Relaxed structures from a DFT study of Bi on B's site in free-standing monolayer h-BN

They can include metastable forms and reference structures, such as a clean host or a free molecule. Learned potentials proposed many of the starting structures, and made any amorphous part.

A slab (B80BiN81, charge +2), relaxed in r2SCAN+rVV10:
162
Lattice="22.4948 0 0 -11.2474 19.4811 0 0 0 16" pbc="T T F"
B 9.997 0.001 6.817
B 12.497 0.001 6.819
N 9.996 1.444 6.838
N 12.498 1.444 6.839
B 11.247 2.164 6.84
N -3.75 7.935 6.838
N -1.25 7.933 6.828
N 1.25 7.933 6.829
N 3.75 7.935 6.84
N 16.246 7.935 6.848
B -5 8.657 6.828
B -2.5 8.656 6.813
B 0 8.656 6.807
B 2.5 8.656 6.814
B 5 8.657 6.831
B 14.996 8.658 6.85
N -5 10.101 6.808
N -2.5 10.1 6.783
N 0 10.099 6.776
N 2.5 10.1 6.786
N 5 10.101 6.813
N 14.995 10.102 6.849
B -6.25 10.822 6.828
B -3.75 10.822 6.788
B -1.25 10.821 6.769
B 1.25 10.822 6.771
B 3.75 10.822 6.792
B 6.25 10.822 6.833
N -6.25 12.266 6.836
N -3.751 12.266 6.78
N -1.25 12.265 6.757
N 1.25 12.265 6.76
N 3.751 12.266 6.786
N 6.25 12.266 6.842
B -5.001 12.988 6.809
B -2.501 12.987 6.765
B 0 12.987 6.754
B 2.501 12.987 6.769
B 5.001 12.988 6.815
N -5.002 14.432 6.821
N -2.502 14.431 6.768
N 0 14.431 6.754
N 2.501 14.431 6.772
N 5.002 14.432 6.829
B -3.752 15.153 6.798
B -1.251 15.153 6.762
B 1.25 15.153 6.764
B 3.751 15.153 6.805
N -3.752 16.597 6.817
N -1.251 16.596 6.773
N 1.251 16.596 6.776
N 3.752 16.597 6.824
B -2.501 17.318 6.801
B 0 17.317 6.779
B 2.501 17.318 6.806
N -2.5 18.761 6.826
N 0 18.76 6.798
N 2.5 18.761 6.83
B 7.498 0.001 6.885
B 14.996 0.001 6.891
N 7.495 1.444 6.911
N 15 1.444 6.916
B 8.746 2.165 6.873
B 13.749 2.165 6.875
N 8.747 3.607 6.88
N 11.247 3.607 6.852
N 13.748 3.607 6.882
B 7.497 4.328 6.909
B 9.997 4.329 6.861
B 12.498 4.329 6.862
B 14.998 4.328 6.91
N -2.502 5.772 6.939
N 2.502 5.772 6.938
N 4.998 5.769 6.92
N 7.498 5.771 6.885
N 9.998 5.772 6.862
N 12.497 5.772 6.862
N 14.997 5.771 6.885
N 17.497 5.768 6.92
B -3.75 6.493 6.896
B -1.251 6.491 6.9
B 1.251 6.491 6.9
B 3.75 6.493 6.896
B 6.248 6.492 6.882
B 8.748 6.493 6.866
B 11.247 6.493 6.861
B 13.747 6.493 6.866
B 16.247 6.492 6.881
N 6.249 7.935 6.85
N 8.748 7.936 6.861
N 11.247 7.937 6.866
N 13.747 7.936 6.859
B 7.498 8.658 6.852
B 9.998 8.658 6.87
B 12.497 8.658 6.869
N 7.499 10.102 6.853
N 9.998 10.102 6.891
N 12.497 10.102 6.889
B 8.749 10.824 6.887
B 11.247 10.824 6.917
B 13.746 10.824 6.884
N 8.751 12.268 6.926
N 13.744 12.268 6.922
B -7.499 12.986 6.895
B 7.499 12.986 6.901
N -7.5 14.428 6.936
N 7.499 14.428 6.943
B -6.251 15.152 6.894
B 6.251 15.152 6.902
N -6.251 16.596 6.944
B -5 17.319 6.89
B 5 17.319 6.898
N -4.998 18.761 6.928
N 4.998 18.761 6.936
B 6.245 2.165 6.994
B 16.249 2.165 6.999
N 6.248 3.607 6.972
N 16.247 3.607 6.975
B 4.998 4.326 6.998
B 17.497 4.326 7.001
N 0 5.769 6.952
N 11.247 12.266 6.982
B 10 12.989 7.007
B 12.495 12.989 7.004
N 6.251 16.596 6.953
B 5.008 0.001 7.068
B 17.487 0.001 7.075
N 4.997 1.444 7.115
N 17.498 1.445 7.121
N 3.75 3.605 7.119
N 18.745 3.605 7.122
B -2.505 4.336 7.076
B 0 4.335 7.116
B 2.505 4.336 7.074
N 10 14.431 7.127
N 12.495 14.431 7.124
B -8.745 15.143 7.075
B 8.745 15.143 7.08
B -7.493 17.313 7.112
B 7.493 17.313 7.119
N -1.26 3.624 7.198
N 1.26 3.624 7.196
N -8.739 16.578 7.196
N 8.739 16.578 7.201
N -7.479 18.76 7.192
N 7.479 18.76 7.199
B 3.748 2.163 7.26
B 18.747 2.163 7.265
B 11.248 15.154 7.268
N 2.512 1.45 7.551
N 19.984 1.45 7.555
B -1.263 2.224 7.567
B 1.263 2.224 7.565
N 11.248 16.581 7.557
B -9.952 17.275 7.568
B 9.953 17.275 7.571
B -8.69 19.462 7.564
B 8.69 19.462 7.569
N 0.001 1.666 7.945
N -9.803 18.648 7.946
N 9.804 18.648 7.95
Bi 0.002 0.001 9.246

A slab (B80BiN81, charge +1, net moment 1 μB), relaxed in r2SCAN+rVV10:
162
Lattice="22.4948 0 0 -11.2474 19.4811 0 0 0 16" pbc="T T F"
N -1.251 12.265 6.74
N 1.25 12.265 6.741
B 0 12.987 6.738
N 0 14.431 6.743
B 9.997 0.001 6.84
B 12.497 0.001 6.843
N -3.75 7.935 6.845
N -1.25 7.932 6.828
N 1.25 7.932 6.827
N 3.75 7.935 6.844
B -5 8.657 6.838
B -2.5 8.656 6.811
B 0 8.655 6.801
B 2.5 8.656 6.811
B 5 8.657 6.837
N -5 10.1 6.812
N -2.5 10.099 6.774
N 0 10.098 6.76
N 2.5 10.099 6.774
N 5 10.1 6.813
B -6.25 10.822 6.839
B -3.75 10.822 6.784
B -1.25 10.821 6.754
B 1.25 10.821 6.755
B 3.75 10.822 6.785
B 6.25 10.822 6.841
N -6.251 12.266 6.848
N -3.751 12.266 6.775
N 3.751 12.266 6.778
B -5.001 12.988 6.814
B -2.501 12.987 6.756
B 2.501 12.987 6.758
B 5.001 12.988 6.818
N -5.002 14.432 6.832
N -2.502 14.431 6.763
N 2.502 14.431 6.767
N 5.002 14.432 6.837
B -3.752 15.153 6.805
B -1.251 15.153 6.757
B 1.251 15.153 6.759
B 3.751 15.153 6.81
N -3.752 16.597 6.832
N -1.251 16.596 6.778
N 1.251 16.596 6.78
N 3.752 16.597 6.838
B -2.501 17.318 6.815
B 0 17.317 6.788
B 2.501 17.318 6.82
N -2.5 18.761 6.847
N 0 18.76 6.816
B 7.499 0.001 6.913
B 14.996 0.001 6.92
N 7.495 1.444 6.944
N 9.996 1.443 6.866
N 12.498 1.443 6.869
N 15 1.444 6.95
B 8.746 2.165 6.904
B 11.247 2.164 6.87
B 13.749 2.165 6.909
N 8.747 3.607 6.912
N 11.247 3.607 6.883
N 13.748 3.607 6.915
B 7.497 4.328 6.94
B 9.997 4.329 6.892
B 12.497 4.329 6.894
B 14.997 4.328 6.944
N 4.998 5.769 6.941
N 7.498 5.771 6.911
N 9.997 5.772 6.89
N 12.497 5.772 6.892
N 14.997 5.771 6.914
N 17.497 5.768 6.945
B -3.751 6.493 6.913
B -1.251 6.491 6.911
B 1.251 6.491 6.91
B 3.75 6.493 6.91
B 6.248 6.492 6.902
B 8.748 6.493 6.892
B 11.247 6.493 6.888
B 13.747 6.493 6.894
B 16.247 6.492 6.905
N 6.249 7.935 6.864
N 8.748 7.936 6.883
N 11.247 7.937 6.892
N 13.747 7.936 6.884
N 16.246 7.935 6.866
B 7.498 8.658 6.869
B 9.998 8.658 6.894
B 12.497 8.658 6.894
B 14.996 8.658 6.869
N 7.499 10.102 6.867
N 9.998 10.102 6.915
N 12.497 10.102 6.915
N 14.995 10.102 6.866
B 8.749 10.824 6.908
B 11.247 10.823 6.945
B 13.745 10.824 6.907
N 6.25 12.266 6.851
N 8.75 12.268 6.95
N 13.744 12.268 6.948
B -7.499 12.986 6.916
B 7.499 12.986 6.919
B -6.251 15.152 6.915
B 6.251 15.152 6.921
B -5.001 17.318 6.914
B 5 17.318 6.921
N 2.5 18.761 6.852
B 6.246 2.165 7.03
B 16.249 2.165 7.036
N 6.248 3.607 7.006
N 16.246 3.607 7.012
B 4.998 4.326 7.028
B 17.497 4.326 7.033
N -2.502 5.772 6.956
N 0 5.769 6.965
N 2.502 5.772 6.954
N 11.247 12.266 7.013
B 9.999 12.989 7.037
B 12.495 12.989 7.036
N -7.5 14.428 6.96
N 7.499 14.428 6.965
N -6.251 16.596 6.97
N 6.251 16.596 6.977
N -4.998 18.761 6.958
N 4.997 18.761 6.965
B 5.008 0.002 7.102
B 17.486 0.001 7.109
B 0 4.335 7.138
B 2.506 4.336 7.099
B 19.989 4.336 7.102
B 8.745 15.143 7.11
B 13.75 15.143 7.106
B -7.493 17.313 7.142
B 7.493 17.313 7.149
N 4.998 1.445 7.152
N 17.497 1.445 7.159
N -1.26 3.624 7.223
N 1.26 3.625 7.221
N 3.75 3.605 7.151
N 18.745 3.605 7.156
N 10 14.43 7.161
N 12.495 14.43 7.159
N -8.738 16.577 7.228
N 8.738 16.577 7.233
N -7.478 18.76 7.225
N 7.478 18.76 7.232
B 3.748 2.164 7.296
B 18.746 2.164 7.302
B 11.247 15.153 7.304
N 2.512 1.45 7.589
N 19.983 1.45 7.594
B -1.263 2.226 7.601
B 1.264 2.226 7.598
N 11.248 16.58 7.597
B -9.951 17.274 7.604
B 9.951 17.274 7.608
B -8.688 19.462 7.6
B 8.688 19.461 7.607
N 0.001 1.672 7.978
N -9.799 18.646 7.981
N 9.8 18.645 7.986
Bi 0.002 0.002 9.262

A slab (B80BiN81), relaxed in r2SCAN+rVV10:
162
Lattice="22.4948 0 0 -11.2474 19.4811 0 0 0 16" pbc="T T F"
B -1.25 10.821 6.742
B 1.25 10.821 6.742
N -1.251 12.265 6.717
N 1.251 12.265 6.716
B -2.501 12.988 6.739
B 0 12.987 6.71
B 2.502 12.988 6.738
N -2.502 14.432 6.744
N 0 14.431 6.711
N 2.502 14.432 6.743
B -1.251 15.153 6.733
B 1.251 15.153 6.733
B 9.997 0.001 6.848
B 12.498 0.001 6.847
N -1.25 7.932 6.84
N 1.25 7.932 6.841
B -2.5 8.655 6.822
B 0 8.654 6.806
B 2.5 8.655 6.822
N -5 10.101 6.827
N -2.5 10.099 6.771
N 0 10.098 6.751
N 2.5 10.099 6.772
N 5 10.1 6.828
B -3.75 10.822 6.786
B 3.751 10.822 6.786
N -3.751 12.266 6.77
N 3.752 12.266 6.769
B -5.001 12.988 6.82
B 5.002 12.988 6.819
N -5.003 14.432 6.837
N 5.003 14.432 6.836
B -3.752 15.154 6.8
B 3.753 15.154 6.798
N -3.753 16.597 6.833
N -1.251 16.597 6.76
N 1.251 16.597 6.759
N 3.753 16.597 6.83
B -2.502 17.318 6.811
B 0 17.318 6.773
B 2.502 17.318 6.809
N 0 18.761 6.813
B 7.498 0.001 6.934
B 14.997 0.001 6.932
N 9.996 1.444 6.886
N 12.499 1.444 6.885
B 8.746 2.164 6.935
B 11.248 2.164 6.893
B 13.749 2.164 6.933
N 11.248 3.607 6.917
N 13.748 3.607 6.949
B 9.997 4.329 6.931
B 12.498 4.329 6.93
N 9.998 5.772 6.935
N 12.498 5.772 6.933
B -3.75 6.493 6.942
B -1.25 6.49 6.936
B 1.25 6.49 6.936
B 3.75 6.493 6.943
B 6.248 6.492 6.944
B 8.748 6.493 6.937
B 11.248 6.493 6.933
B 13.747 6.493 6.935
B 16.248 6.492 6.941
N -3.75 7.935 6.865
N 3.75 7.935 6.867
N 6.249 7.935 6.9
N 8.748 7.937 6.927
N 11.248 7.937 6.939
N 13.747 7.937 6.925
N 16.247 7.935 6.897
B -4.999 8.657 6.861
B 4.999 8.657 6.863
B 7.498 8.658 6.907
B 9.998 8.659 6.94
B 12.497 8.659 6.939
B 14.997 8.658 6.905
N 7.5 10.102 6.901
N 14.996 10.102 6.9
B -6.25 10.823 6.862
B 6.25 10.823 6.863
B 8.749 10.825 6.948
B 13.746 10.825 6.947
N -6.25 12.266 6.866
N 6.251 12.266 6.866
B -7.499 12.987 6.945
B 7.5 12.987 6.945
B -6.251 15.153 6.935
B 6.252 15.153 6.934
B -5.001 17.318 6.931
B 5.002 17.318 6.929
N -2.501 18.761 6.854
N 2.501 18.761 6.852
N 7.495 1.444 6.976
N 15 1.444 6.973
N 8.747 3.607 6.951
B 7.497 4.328 6.984
B 14.998 4.328 6.982
N -2.502 5.772 6.987
N 0 5.77 6.994
N 2.502 5.772 6.988
N 4.998 5.769 6.983
N 7.498 5.771 6.956
N 14.997 5.771 6.953
N 17.497 5.769 6.981
N 9.998 10.102 6.962
N 12.497 10.102 6.961
B 11.248 10.824 6.993
N 8.75 12.268 6.988
N 13.745 12.268 6.987
N -7.499 14.428 6.99
N 7.5 14.428 6.99
N -6.251 16.596 6.993
N 6.251 16.596 6.992
N -4.998 18.761 6.983
N 4.998 18.761 6.981
B 5.008 0.001 7.139
B 17.487 0.001 7.138
B 6.245 2.164 7.072
B 16.25 2.164 7.07
N 6.249 3.607 7.053
N 16.247 3.607 7.051
B -2.505 4.336 7.141
B 2.505 4.336 7.141
B 4.997 4.326 7.076
B 17.498 4.326 7.074
N 11.248 12.266 7.062
B 10 12.99 7.083
B 12.496 12.99 7.082
B -8.745 15.143 7.146
B 8.745 15.143 7.145
N 4.998 1.445 7.198
N 17.497 1.445 7.197
N 3.751 3.606 7.2
N 18.745 3.606 7.198
B 0 4.335 7.175
N 10 14.43 7.206
N 12.495 14.43 7.206
B -7.493 17.313 7.177
B 7.493 17.313 7.176
B 3.748 2.164 7.347
B 18.747 2.164 7.345
N -1.26 3.626 7.263
N 1.261 3.626 7.264
N -8.737 16.576 7.268
N 8.737 16.576 7.267
N -7.477 18.759 7.265
N 7.477 18.759 7.264
B 11.248 15.153 7.353
N 2.513 1.451 7.644
N 19.982 1.451 7.644
N 11.248 16.579 7.649
B -1.263 2.229 7.651
B 1.263 2.229 7.651
B -9.948 17.273 7.655
B 9.948 17.273 7.654
B -8.686 19.46 7.652
B 8.686 19.46 7.651
N 0 1.678 8.03
N -9.794 18.642 8.032
N 9.794 18.642 8.031
Bi 0 0.001 9.29

A slab (B80BiN81), relaxed in HSE06:
162
Lattice="22.4557 0 0 -11.2278 19.4472 0 0 0 16" pbc="T T F"
N -1.248 12.244 6.746
N 1.248 12.244 6.746
B 0 12.965 6.744
B 9.98 0.001 6.839
B 12.476 0.001 6.841
B 11.228 6.482 6.846
N -3.743 7.921 6.841
N -1.248 7.919 6.834
N 1.248 7.919 6.832
N 3.743 7.921 6.835
N 6.238 7.921 6.837
N 8.733 7.923 6.841
N 11.228 7.923 6.846
N 13.723 7.923 6.847
N 16.218 7.921 6.845
B -4.99 8.642 6.827
B -2.495 8.641 6.813
B 0 8.64 6.807
B 2.495 8.641 6.81
B 4.99 8.642 6.82
B 7.485 8.643 6.835
B 14.97 8.643 6.842
N -4.991 10.083 6.804
N -2.496 10.082 6.776
N 0 10.081 6.765
N 2.496 10.082 6.773
N 4.991 10.083 6.798
N 7.487 10.085 6.836
N 14.969 10.085 6.842
B -6.239 10.804 6.826
B -3.743 10.803 6.783
B -1.248 10.803 6.759
B 1.248 10.803 6.758
B 3.743 10.803 6.779
B 6.239 10.804 6.821
N -6.239 12.245 6.839
N -3.744 12.245 6.778
N 3.744 12.245 6.776
N 6.239 12.245 6.836
B -4.992 12.966 6.815
B -2.496 12.965 6.762
B 2.496 12.965 6.762
B 4.992 12.966 6.813
N -4.993 14.407 6.838
N -2.497 14.406 6.772
N 0 14.406 6.751
N 2.497 14.406 6.773
N 4.993 14.407 6.838
B -3.745 15.127 6.814
B -1.248 15.126 6.767
B 1.248 15.126 6.768
B 3.745 15.127 6.815
N -3.745 16.568 6.842
N -1.248 16.567 6.787
N 1.249 16.567 6.788
N 3.745 16.568 6.845
B -2.497 17.287 6.824
B 0 17.287 6.795
B 2.497 17.288 6.826
N 0 18.728 6.818
B 7.485 0.001 6.916
B 14.97 0.001 6.921
N 7.482 1.441 6.94
N 9.979 1.441 6.856
N 12.477 1.441 6.858
N 14.974 1.441 6.945
B 8.73 2.161 6.891
B 11.228 2.161 6.854
B 13.726 2.161 6.896
N 8.732 3.601 6.888
N 11.228 3.601 6.856
N 13.724 3.601 6.894
B 7.484 4.321 6.918
B 9.98 4.321 6.861
B 12.476 4.321 6.864
B 14.972 4.321 6.926
N 4.989 5.758 6.929
N 7.484 5.761 6.881
N 9.98 5.762 6.85
N 12.476 5.762 6.854
N 14.971 5.761 6.889
N 17.467 5.758 6.937
B -3.743 6.482 6.91
B -1.248 6.48 6.92
B 1.248 6.48 6.917
B 3.743 6.481 6.904
B 6.236 6.48 6.879
B 8.732 6.482 6.854
B 13.724 6.482 6.859
B 16.219 6.48 6.887
B 9.98 8.644 6.85
B 12.475 8.644 6.853
N 9.981 10.085 6.875
N 12.475 10.085 6.878
B 8.734 10.807 6.876
B 11.228 10.806 6.91
B 13.722 10.807 6.879
N 8.736 12.248 6.926
N 13.72 12.247 6.928
B -7.486 12.965 6.906
B 7.486 12.965 6.904
B -6.24 15.127 6.921
B 6.24 15.127 6.922
B -4.992 17.288 6.925
B 4.992 17.288 6.928
N -2.496 18.728 6.851
N 2.496 18.728 6.855
B 6.234 2.161 7.029
B 16.222 2.161 7.035
N 6.237 3.601 6.997
N 16.218 3.601 7.004
B 4.988 4.318 7.024
B 17.468 4.318 7.031
N -2.497 5.762 6.962
N 0 5.76 6.976
N 2.497 5.762 6.958
N 11.228 12.245 6.989
B 9.982 12.969 7.019
B 12.473 12.969 7.02
N -7.486 14.403 6.959
N 7.486 14.403 6.959
N -6.239 16.567 6.98
N 6.239 16.567 6.982
N -4.988 18.729 6.966
N 4.988 18.729 6.971
B 4.999 0.001 7.113
B 17.457 0.001 7.118
B -2.501 4.329 7.113
B 2.501 4.328 7.109
B -8.73 15.117 7.108
B 8.73 15.117 7.108
N 4.989 1.443 7.161
N 17.467 1.443 7.166
N -1.258 3.62 7.24
N 1.258 3.62 7.239
N 3.744 3.599 7.158
N 18.712 3.599 7.163
B 0 4.328 7.153
N 9.983 14.405 7.154
N 12.473 14.405 7.154
N -8.722 16.547 7.237
N 8.722 16.547 7.239
B -7.48 17.283 7.154
B 7.48 17.283 7.156
N -7.463 18.727 7.239
N 7.463 18.727 7.243
B 3.74 2.16 7.308
B 18.715 2.16 7.312
B 11.228 15.128 7.303
N 2.508 1.448 7.608
N 19.948 1.448 7.611
B -1.26 2.225 7.623
B 1.26 2.225 7.621
N 11.228 16.551 7.606
B -9.931 17.243 7.619
B 9.931 17.243 7.621
B -8.671 19.426 7.621
B 8.671 19.426 7.624
N 0 1.676 8.006
N -9.777 18.609 8.004
N 9.777 18.609 8.007
Bi 0.001 0 9.256

A slab (B80BiN81, charge -1, net moment 1 μB), relaxed in r2SCAN+rVV10:
162
Lattice="22.4948 0 0 -11.2474 19.4811 0 0 0 16" pbc="T T F"
N 0 14.43 6.647
B 9.997 -0.001 6.738
B 12.499 -0.001 6.737
B -2.498 8.655 6.75
B 0 8.654 6.739
N -2.499 10.1 6.707
N 0 10.1 6.692
N 2.5 10.1 6.709
B -3.749 10.822 6.717
B -1.249 10.821 6.684
B 1.25 10.821 6.685
B 3.75 10.822 6.72
N -3.75 12.266 6.701
N -1.25 12.265 6.66
N 1.251 12.265 6.661
N 3.751 12.266 6.703
B -5.001 12.99 6.744
B -2.501 12.987 6.675
B 0 12.987 6.653
B 2.501 12.987 6.676
B 5.002 12.99 6.745
N -2.5 14.43 6.673
N 2.501 14.43 6.673
B -3.752 15.153 6.718
B -1.251 15.152 6.661
B 1.251 15.152 6.661
B 3.753 15.153 6.717
N -3.75 16.595 6.738
N -1.25 16.595 6.674
N 1.251 16.595 6.674
N 3.751 16.595 6.736
B -2.502 17.317 6.715
B 0 17.316 6.682
B 2.503 17.317 6.714
N -2.499 18.759 6.745
N 0 18.759 6.709
N 2.5 18.759 6.743
B 7.496 -0.001 6.817
B 15 -0.001 6.814
N 9.997 1.443 6.769
N 12.498 1.443 6.767
N 14.998 1.442 6.848
B 8.744 2.163 6.815
B 11.248 2.164 6.776
B 13.752 2.163 6.812
N 8.748 3.607 6.83
N 11.248 3.608 6.798
N 13.748 3.607 6.828
B 9.997 4.328 6.815
B 12.499 4.328 6.814
N 7.498 5.772 6.844
N 9.998 5.773 6.823
N 12.498 5.773 6.822
N 14.998 5.772 6.841
B -3.745 6.49 6.846
B -1.247 6.487 6.846
B 1.248 6.487 6.847
B 3.746 6.49 6.849
B 6.244 6.49 6.84
B 8.746 6.494 6.829
B 11.248 6.495 6.825
B 13.749 6.494 6.827
B 16.251 6.49 6.837
N -3.749 7.936 6.782
N -1.249 7.935 6.766
N 1.25 7.935 6.768
N 3.75 7.936 6.785
N 6.249 7.937 6.807
N 8.748 7.938 6.827
N 11.248 7.939 6.837
N 13.747 7.938 6.825
N 16.247 7.937 6.804
B -4.997 8.657 6.777
B 2.499 8.655 6.752
B 4.998 8.657 6.78
B 7.498 8.66 6.815
B 9.998 8.662 6.843
B 12.498 8.662 6.842
B 14.998 8.66 6.812
N -4.999 10.102 6.75
N 5 10.102 6.753
N 7.5 10.104 6.814
N 14.996 10.104 6.812
B -6.249 10.825 6.781
B 6.25 10.825 6.783
N -6.25 12.267 6.785
N 6.25 12.267 6.787
N -5 14.431 6.754
N 5.001 14.431 6.754
B -6.252 15.155 6.846
B 6.253 15.155 6.844
B -5.003 17.317 6.827
B 5.004 17.317 6.824
N 7.497 1.442 6.852
B 6.241 2.161 6.944
B 16.255 2.161 6.94
N 6.249 3.606 6.926
N 16.247 3.606 6.922
B 7.494 4.326 6.865
B 15.002 4.326 6.862
B 17.505 4.321 6.947
N -2.5 5.773 6.888
N 0 5.771 6.892
N 2.501 5.773 6.89
N 4.998 5.769 6.875
N 17.498 5.769 6.871
N 9.999 10.105 6.87
N 12.497 10.105 6.869
B 8.75 10.831 6.86
B 11.248 10.831 6.903
B 13.746 10.831 6.859
N 8.751 12.272 6.901
N 13.745 12.272 6.9
B -7.5 12.993 6.86
B 7.501 12.993 6.861
N -7.499 14.431 6.901
N 7.499 14.431 6.9
N -6.247 16.594 6.893
N 6.248 16.594 6.89
N -4.994 18.759 6.864
N 4.995 18.759 6.86
B -2.495 4.325 7.016
B 0 4.32 7.04
B 2.495 4.325 7.018
B 4.991 4.321 6.951
N 11.248 12.27 6.975
B 10.001 13.002 6.996
B 12.495 13.002 6.996
B -6.245 19.478 7.017
B 6.246 19.478 7.012
N 5.002 1.442 7.061
N 17.494 1.442 7.056
N -1.258 3.618 7.112
N 1.259 3.618 7.113
N 3.75 3.604 7.057
N 18.746 3.604 7.053
N 10 14.436 7.115
N 12.495 14.436 7.115
B -8.747 15.156 7.058
B 8.748 15.156 7.057
B -7.496 17.316 7.078
B 7.497 17.316 7.075
N 7.473 18.756 7.147
B 3.737 2.154 7.192
B 18.758 2.154 7.189
N -8.737 16.582 7.177
N 8.738 16.582 7.174
N -7.472 18.755 7.151
B 11.248 15.177 7.261
N 19.98 1.443 7.449
B -1.229 2.177 7.411
B 1.229 2.177 7.412
N 2.516 1.443 7.452
N 11.248 16.592 7.55
B -8.698 19.459 7.538
B 8.699 19.459 7.535
B -9.947 17.298 7.591
B 9.948 17.298 7.59
N 0 1.554 7.653
N -9.78 18.653 7.975
N 9.78 18.653 7.973
Bi 11.247 19.419 9.353

A slab (B80BiN81, charge -1, net moment 1 μB), relaxed in HSE06:
162
Lattice="22.4557 0 0 -11.2278 19.4472 0 0 0 16" pbc="T T F"
B 0 12.964 6.646
N 0 14.405 6.642
B 9.979 -0.001 6.741
B 12.477 0 6.738
B -2.493 8.639 6.743
B 0 8.638 6.735
B 2.494 8.639 6.747
N -4.991 10.084 6.74
N -2.495 10.082 6.699
N 0 10.082 6.686
N 2.495 10.082 6.701
N 4.991 10.084 6.743
B -3.743 10.803 6.708
B -1.247 10.801 6.676
B 1.248 10.801 6.677
B 3.743 10.803 6.709
N -3.744 12.245 6.692
N -1.248 12.244 6.653
N 1.248 12.244 6.652
N 3.744 12.244 6.692
B -4.993 12.967 6.735
B -2.496 12.965 6.668
B 2.497 12.964 6.667
B 4.993 12.967 6.733
N -4.992 14.406 6.748
N -2.496 14.405 6.668
N 2.496 14.405 6.665
N 4.992 14.406 6.745
B -3.746 15.127 6.715
B -1.249 15.126 6.658
B 1.249 15.126 6.656
B 3.746 15.127 6.711
N -3.744 16.566 6.738
N -1.248 16.566 6.673
N 1.248 16.566 6.67
N 3.744 16.566 6.732
B -2.498 17.287 6.716
B 0 17.286 6.682
B 2.498 17.287 6.711
N -2.495 18.727 6.748
N 0 18.727 6.71
N 2.495 18.727 6.742
B 7.483 -0.001 6.822
B 14.973 -0.001 6.815
N 9.98 1.44 6.772
N 12.476 1.44 6.769
N 14.972 1.44 6.849
B 8.728 2.159 6.819
B 11.228 2.16 6.779
B 13.727 2.159 6.813
N 8.732 3.601 6.833
N 11.228 3.601 6.8
N 13.724 3.601 6.828
B 9.979 4.321 6.816
B 12.477 4.321 6.813
N 7.484 5.762 6.844
N 9.98 5.763 6.821
N 12.476 5.763 6.818
N 14.972 5.762 6.837
B -3.739 6.478 6.842
B -1.245 6.475 6.845
B 1.246 6.475 6.847
B 3.739 6.478 6.848
B 6.233 6.479 6.839
B 8.731 6.482 6.827
B 11.228 6.484 6.82
B 13.725 6.483 6.822
B 16.223 6.479 6.831
N -3.743 7.922 6.775
N -1.247 7.921 6.762
N 1.248 7.921 6.764
N 3.743 7.922 6.781
N 6.237 7.922 6.801
N 8.733 7.924 6.82
N 11.228 7.925 6.828
N 13.723 7.925 6.816
N 16.219 7.922 6.795
B -4.988 8.642 6.768
B 4.989 8.642 6.773
B 7.484 8.645 6.806
B 9.98 8.647 6.833
B 12.476 8.647 6.831
B 14.972 8.645 6.802
N 7.487 10.086 6.803
N 14.969 10.087 6.8
B -6.238 10.807 6.769
B 6.239 10.806 6.771
B 8.734 10.812 6.847
B 13.722 10.812 6.845
N -6.239 12.246 6.773
N 6.239 12.246 6.773
B -7.487 12.971 6.849
B 7.488 12.97 6.849
B -6.241 15.129 6.842
B 6.242 15.129 6.839
B -4.994 17.287 6.83
B 4.995 17.287 6.825
N 7.484 1.44 6.857
B 6.229 2.157 6.949
B 16.226 2.157 6.941
N 6.237 3.6 6.929
N 16.219 3.6 6.921
B 7.48 4.319 6.867
B 14.976 4.319 6.86
B 17.475 4.313 6.946
N -2.496 5.762 6.887
N 0 5.76 6.894
N 2.496 5.762 6.891
N 4.988 5.759 6.875
N 17.467 5.759 6.867
N 9.981 10.088 6.856
N 12.475 10.088 6.855
B 11.228 10.813 6.888
N 8.736 12.251 6.887
N 13.72 12.251 6.887
N -7.486 14.406 6.894
N 7.486 14.406 6.892
N -6.236 16.565 6.895
N 6.237 16.565 6.891
N -4.986 18.726 6.87
N 4.986 18.726 6.863
B -2.49 4.318 7.018
B 0 4.312 7.046
B 2.49 4.317 7.022
B 4.981 4.313 6.954
N 11.228 12.25 6.959
B 9.983 12.98 6.983
B 12.473 12.98 6.982
B -6.235 19.444 7.024
B 6.235 19.444 7.018
N 4.993 1.439 7.065
N 17.463 1.439 7.059
N -1.256 3.612 7.119
N 1.256 3.612 7.119
N 3.743 3.596 7.06
N 18.713 3.597 7.054
N 9.983 14.412 7.106
N 12.473 14.412 7.106
B -8.732 15.13 7.052
B 8.732 15.13 7.052
B -7.483 17.286 7.083
B 7.483 17.286 7.08
B 3.729 2.149 7.196
B 18.726 2.149 7.192
N -8.721 16.552 7.178
N 8.721 16.552 7.179
N -7.459 18.722 7.161
N 7.459 18.722 7.157
B 11.228 15.151 7.255
B -1.227 2.175 7.422
B 1.226 2.174 7.422
N 2.51 1.44 7.455
N 19.945 1.44 7.455
N 11.228 16.562 7.547
B -8.684 19.424 7.544
B 8.683 19.424 7.542
B -9.93 17.267 7.591
B 9.929 17.267 7.591
N -0.001 1.555 7.674
N -9.764 18.619 7.983
N 9.764 18.619 7.981
Bi 11.228 19.373 9.358
